Relaxed structures from a DFT study of the recoil ejection of O from the surface of bare rutile SnO2(110)

They can include metastable forms, forms that only their symmetry keeps from distorting, and reference structures, such as a clean host or a free molecule. Many lattices were held, and may come from another functional. Learned potentials proposed many of the starting structures, and made any amorphous part.

A slab (96 O and 48 Sn atoms), relaxed in r2SCAN with the first 72 atoms held:
144
Lattice="11.7086 0 0 4.0184 10.9974 0 0 0 26.9" pbc="T T F"
O 7.163 0.916 2
O 9.784 2.749 2
O 12.405 4.582 2
O 3.318 6.415 2
O 5.939 8.248 2
O 8.56 10.081 2
Sn 5.852 0 3.164
Sn 8.473 1.833 3.164
Sn 11.095 3.665 3.164
Sn 13.716 5.498 3.164
Sn 4.628 7.331 3.164
Sn 7.25 9.164 3.164
O 9.682 0.104 3.285
O 4.644 1.728 3.286
O 12.303 1.937 3.285
O 7.265 3.561 3.286
O 3.216 3.77 3.285
O 9.886 5.394 3.286
O 5.837 5.603 3.285
O 12.507 7.226 3.286
O 8.458 7.436 3.285
O 3.42 9.059 3.286
O 11.079 9.269 3.285
O 6.041 10.892 3.286
Sn 11.706 0 3.57
Sn 2.619 1.833 3.57
Sn 5.24 3.666 3.57
Sn 7.861 5.498 3.57
Sn 10.483 7.331 3.57
Sn 13.104 9.164 3.57
O 7.163 0.916 4.616
O 9.784 2.749 4.616
O 12.405 4.582 4.616
O 3.318 6.415 4.616
O 5.939 8.248 4.616
O 8.56 10.08 4.616
O 11.706 0 5.556
O 2.619 1.833 5.556
O 5.24 3.666 5.556
O 7.861 5.499 5.556
O 10.482 7.332 5.556
O 13.103 9.165 5.556
Sn 7.163 0.916 6.634
Sn 9.784 2.749 6.634
Sn 12.405 4.582 6.634
Sn 3.318 6.415 6.634
Sn 5.939 8.248 6.634
Sn 8.56 10.081 6.634
O 9.226 0.756 6.745
O 5.099 1.077 6.744
O 11.848 2.589 6.745
O 7.72 2.91 6.744
O 2.76 4.421 6.745
O 10.341 4.743 6.744
O 5.381 6.254 6.745
O 12.962 6.576 6.744
O 8.002 8.087 6.745
O 3.875 8.409 6.744
O 10.624 9.92 6.745
O 6.496 10.242 6.744
Sn 1.308 0.916 6.898
Sn 3.93 2.749 6.898
Sn 6.551 4.582 6.898
Sn 9.172 6.415 6.898
Sn 11.793 8.248 6.898
Sn 14.414 10.081 6.898
O 11.706 0 8.166
O 2.619 1.833 8.166
O 5.24 3.666 8.166
O 7.861 5.498 8.166
O 10.483 7.331 8.166
O 13.104 9.164 8.166
O 7.161 0.915 8.726
O 9.782 2.748 8.726
O 12.404 4.581 8.726
O 3.316 6.414 8.726
O 5.937 8.247 8.726
O 8.559 10.08 8.726
Sn 8.472 1.832 9.998
Sn 11.093 3.665 9.998
Sn 13.714 5.497 9.998
Sn 4.627 7.33 9.998
Sn 7.248 9.163 9.998
Sn 9.869 10.996 9.998
O 4.683 1.673 10.149
O 7.304 3.506 10.15
O 9.925 5.338 10.15
O 12.547 7.171 10.15
O 3.459 9.004 10.15
O 6.08 10.837 10.149
O 9.643 0.16 10.151
O 12.264 1.993 10.151
O 3.177 3.826 10.151
O 5.798 5.659 10.151
O 8.419 7.492 10.151
O 11.041 9.325 10.151
Sn 11.707 0 10.266
Sn 2.62 1.833 10.267
Sn 5.241 3.666 10.266
Sn 7.862 5.499 10.267
Sn 10.483 7.332 10.267
Sn 13.104 9.164 10.266
O 7.161 0.917 11.346
O 9.782 2.749 11.346
O 12.404 4.582 11.346
O 3.316 6.415 11.346
O 5.937 8.248 11.346
O 8.559 10.081 11.346
O 2.622 1.831 12.295
O 5.243 3.664 12.295
O 7.864 5.497 12.295
O 10.485 7.331 12.295
O 13.106 9.163 12.295
O 4.019 10.996 12.295
Sn 7.164 0.916 13.336
Sn 9.786 2.749 13.335
Sn 12.407 4.582 13.335
Sn 3.319 6.415 13.335
Sn 5.941 8.248 13.336
Sn 8.562 10.081 13.336
O 9.19 0.811 13.625
O 5.139 1.022 13.63
O 11.811 2.644 13.625
O 7.76 2.855 13.629
O 2.724 4.477 13.625
O 10.382 4.688 13.629
O 5.345 6.309 13.625
O 13.003 6.521 13.629
O 7.966 8.142 13.625
O 3.915 8.354 13.629
O 10.587 9.975 13.625
O 6.537 10.186 13.629
Sn 1.311 0.917 13.755
Sn 3.931 2.75 13.755
Sn 6.553 4.582 13.755
Sn 9.174 6.415 13.755
Sn 11.795 8.248 13.755
Sn 14.416 10.081 13.755
O 11.707 0.002 14.926
O 2.62 1.835 14.926
O 5.241 3.668 14.926
O 7.862 5.501 14.926
O 10.484 7.334 14.926
O 13.105 9.167 14.926
